Relaxed point defects in Ga4SiO8 (C2/m)

Each is one defect in a periodic cell, named by the atoms that it adds and removes. Nearby atoms may have rearranged, and its site needn't be the most stable one. Unless it was free, the lattice is the bulk crystal's, which may come from another functional.

One interstitial Mg atom (Ga24MgO48Si6, charge +2), loosely relaxed in r2SCAN:
79
Lattice="-6.1473 7.3555 0.0017 5.4975 2.9422 -7.5138 -6.7971 0 -7.5104" pbc="T T T"
O -2.498 4.357 -14.511
O -0.604 2.94 -13.47
Ga -3.324 7.361 -12.933
Ga -3.322 4.443 -12.838
O -4.396 5.898 -12.791
O -4.378 8.832 -12.746
Ga -6.277 8.814 -12.363
Ga -6.282 5.892 -12.316
O -2.095 4.404 -11.487
O -2.097 7.352 -11.514
O -8.23 8.825 -11.478
O 0.022 2.949 -11.082
O -6.035 4.385 -10.987
O -6.027 7.373 -10.979
Ga -1.851 5.875 -10.16
Ga -7.98 7.352 -10.153
Ga -1.854 8.814 -10.211
Ga -1.894 2.937 -10.147
O -3.765 2.936 -9.718
Ga 1.173 2.942 -9.744
O -3.748 5.879 -9.709
O -9.878 7.359 -9.66
Ga -4.81 1.461 -9.558
O 2.38 4.342 -9.555
Ga -4.817 4.419 -9.56
Ga -4.794 7.358 -9.554
O -3.768 8.902 -9.522
O -7.592 2.932 -9.055
O -1.295 4.385 -9.065
O -7.51 5.878 -9.059
O -7.414 8.846 -9.063
O -1.44 7.358 -9.038
O -5.82 1.455 -8.007
O 0.58 2.974 -7.975
O -5.775 4.382 -7.991
O 0.397 5.918 -7.997
O -5.739 7.322 -7.972
Mg 2.806 2.941 -7.759
Si -6.857 2.974 -7.518
Si -0.634 4.42 -7.486
Si -6.812 5.869 -7.492
Si -12.907 7.35 -7.499
Si -0.68 7.315 -7.518
Si -6.797 8.772 -7.47
O -1.65 2.919 -7.016
O -7.9 4.428 -7.011
O -1.725 5.848 -7.009
O -7.869 7.366 -7.003
O -1.839 8.885 -7
O 0.099 1.455 -5.941
O -6.189 2.925 -5.942
O 0.082 4.421 -5.942
O -6.115 5.868 -5.925
O -0.02 7.373 -5.945
Ga -2.666 2.938 -5.465
O 2.416 2.932 -5.528
Ga -2.668 5.86 -5.423
Ga -8.828 7.357 -5.437
O -3.732 1.476 -5.272
O -3.741 4.395 -5.312
Ga -2.652 8.789 -5.326
O -3.718 7.333 -5.231
Ga -5.633 1.485 -4.86
Ga 0.516 2.938 -4.819
Ga -5.625 4.4 -4.817
Ga -5.614 7.335 -4.813
O -1.44 2.931 -4.034
O -1.413 5.883 -4.02
O -7.594 7.358 -4.008
O 0.747 1.464 -3.459
O -5.399 2.929 -3.471
O -5.423 5.889 -3.439
Ga -1.21 1.479 -2.706
Ga -1.214 4.418 -2.678
O -3.107 4.406 -2.234
Ga -4.149 2.934 -2.062
Ga -4.142 5.884 -2.062
O -7.03 7.354 -1.478
O -5.159 5.899 -0.503

One interstitial Mg atom (Ga24MgO48Si6), loosely relaxed in r2SCAN:
79
Lattice="-6.1473 7.3555 0.0017 5.4975 2.9422 -7.5138 -6.7971 0 -7.5104" pbc="T T T"
O -2.336 4.445 -14.569
O -0.534 2.986 -13.542
Ga -3.279 4.463 -12.978
Ga -3.281 7.407 -13.009
O -4.339 5.936 -12.849
Ga -6.229 5.936 -12.421
Ga -6.226 8.875 -12.393
O -2.015 4.47 -11.619
O -2.011 7.361 -11.638
O -8.186 8.787 -11.579
O 0.145 2.917 -11.056
O -5.996 4.419 -11.1
O -6.013 7.369 -11.02
Mg -1.738 2.967 -10.272
Ga -7.954 7.348 -10.265
Ga -1.763 5.887 -10.246
O -3.676 8.803 -9.966
Ga -4.895 1.426 -9.778
O -3.657 5.801 -9.805
O -9.88 7.364 -9.814
Ga 1.401 2.906 -9.694
Ga -4.78 4.377 -9.688
Ga -4.654 7.309 -9.742
O -3.723 2.865 -9.628
O -7.49 2.936 -9.143
O -1.167 4.468 -9.084
O -7.475 5.855 -9.145
O -1.403 7.413 -9.113
O -7.584 8.782 -8.924
O -5.758 1.457 -8.134
O 0.647 2.512 -8.107
O -5.709 4.363 -8.097
O -5.575 7.174 -8.13
O 0.379 6.081 -8.01
Ga -3.085 1.959 -7.797
Si -6.414 8.562 -7.687
Si -6.772 2.909 -7.57
Si -6.758 5.749 -7.564
Si -0.64 7.505 -7.562
Si -0.835 4.738 -7.48
O -7.798 4.35 -7.058
O -7.713 7.139 -7.057
O -1.698 8.917 -7.053
O -1.907 3.481 -6.999
O -1.769 6.107 -7.012
O 0.147 4.481 -6.115
O -0.061 1.464 -6.048
O -5.956 2.919 -6.043
O -5.948 5.83 -6.034
O 0.082 7.434 -5.991
Ga -8.791 7.425 -5.57
Ga -2.624 8.867 -5.453
Ga -2.697 2.997 -5.383
O -9.836 5.931 -5.416
Ga -2.714 5.954 -5.422
O 2.453 2.983 -5.321
O -3.75 7.436 -5.34
O -3.714 4.48 -5.133
Ga 0.531 2.977 -4.984
O -3.643 1.487 -4.937
Ga -5.606 4.397 -4.862
Ga -5.654 7.338 -4.896
Ga -5.597 1.473 -4.841
O -1.358 2.977 -4.094
O -1.376 5.882 -4.109
O -7.537 7.372 -4.124
O 0.729 1.503 -3.636
O -5.383 2.979 -3.486
O -5.386 5.924 -3.503
Ga -7.294 5.909 -2.766
Ga -1.246 1.483 -2.746
Ga -1.173 4.409 -2.743
O -3.064 4.402 -2.23
O -3.094 1.482 -2.129
Ga -4.165 2.947 -2.06
Ga -4.119 5.871 -2.128
O -6.881 7.387 -1.623
O -5.091 5.951 -0.564
Si -0.001 0.047 -0.061

One interstitial Mg atom (Ga24MgO48Si6, charge +1, atomic moments summing to 0.8 μB), loosely relaxed in r2SCAN:
79
Lattice="-6.1473 7.3555 0.0017 5.4975 2.9422 -7.5138 -6.7971 0 -7.5104" pbc="T T T"
O -2.313 4.439 -14.572
O -0.533 2.968 -13.533
Ga -3.274 4.454 -12.991
Ga -3.283 7.365 -13.006
O -4.36 5.908 -12.865
O -4.326 8.84 -12.894
Ga -6.245 5.919 -12.417
Ga -6.213 8.856 -12.39
O -2.004 4.477 -11.639
O -2.012 7.352 -11.626
O -8.173 8.788 -11.586
O 0.213 2.948 -11.091
O -6.011 4.418 -11.096
O -6.018 7.374 -11.006
Mg -1.708 2.977 -10.328
Ga -1.767 5.876 -10.258
Ga -7.964 7.35 -10.271
O -3.66 8.798 -9.895
Ga -4.902 1.42 -9.776
O -3.662 5.809 -9.814
O -9.88 7.368 -9.809
Ga 1.408 2.898 -9.667
Ga -4.799 4.4 -9.685
Ga -4.66 7.312 -9.725
O -3.726 2.884 -9.643
O -7.462 2.937 -9.127
O -1.22 4.445 -9.083
O -7.489 5.873 -9.132
O -1.367 7.387 -9.118
O -7.618 8.81 -8.915
O -5.696 1.47 -8.101
O 0.592 2.544 -8.098
O -5.706 4.392 -8.084
O -5.602 7.192 -8.118
O 0.376 6.026 -8
Ga -3.058 2.108 -7.916
Si -6.442 8.571 -7.66
Si -6.764 2.925 -7.558
Si -6.772 5.776 -7.56
Si -0.63 7.481 -7.559
Si -0.853 4.709 -7.492
O -7.806 4.362 -7.06
O -7.756 7.204 -7.06
O -1.691 8.899 -7.06
O -1.972 3.399 -6.996
O -1.786 6.069 -7.018
O 0.06 4.443 -6.09
O -0.064 1.468 -6.024
O -5.966 2.941 -6.037
O -6.005 5.854 -6.014
O 0.074 7.41 -5.986
Ga -8.737 7.35 -5.498
Ga -2.616 8.87 -5.462
O -3.62 1.51 -5.398
Ga -2.712 5.979 -5.415
O 2.455 2.98 -5.325
Ga -2.668 3.059 -5.292
O -3.752 7.45 -5.336
O -3.727 4.509 -5.146
Ga 0.549 2.968 -4.971
Ga -5.579 1.478 -4.878
Ga -5.617 4.408 -4.852
Ga -5.638 7.342 -4.879
O -1.386 5.879 -4.096
O -7.541 7.374 -4.074
O -1.364 2.968 -4.041
O 0.724 1.505 -3.626
O -5.339 2.944 -3.514
O -5.386 5.922 -3.497
Ga -1.225 1.482 -2.707
Ga -1.174 4.416 -2.711
Ga -7.285 5.896 -2.735
O -3.095 1.479 -2.212
O -3.064 4.397 -2.219
Ga -4.115 5.869 -2.118
Ga -4.163 2.944 -2.049
O -6.835 7.387 -1.61
O -5.073 5.926 -0.547
Si 0.019 0.03 -0.046
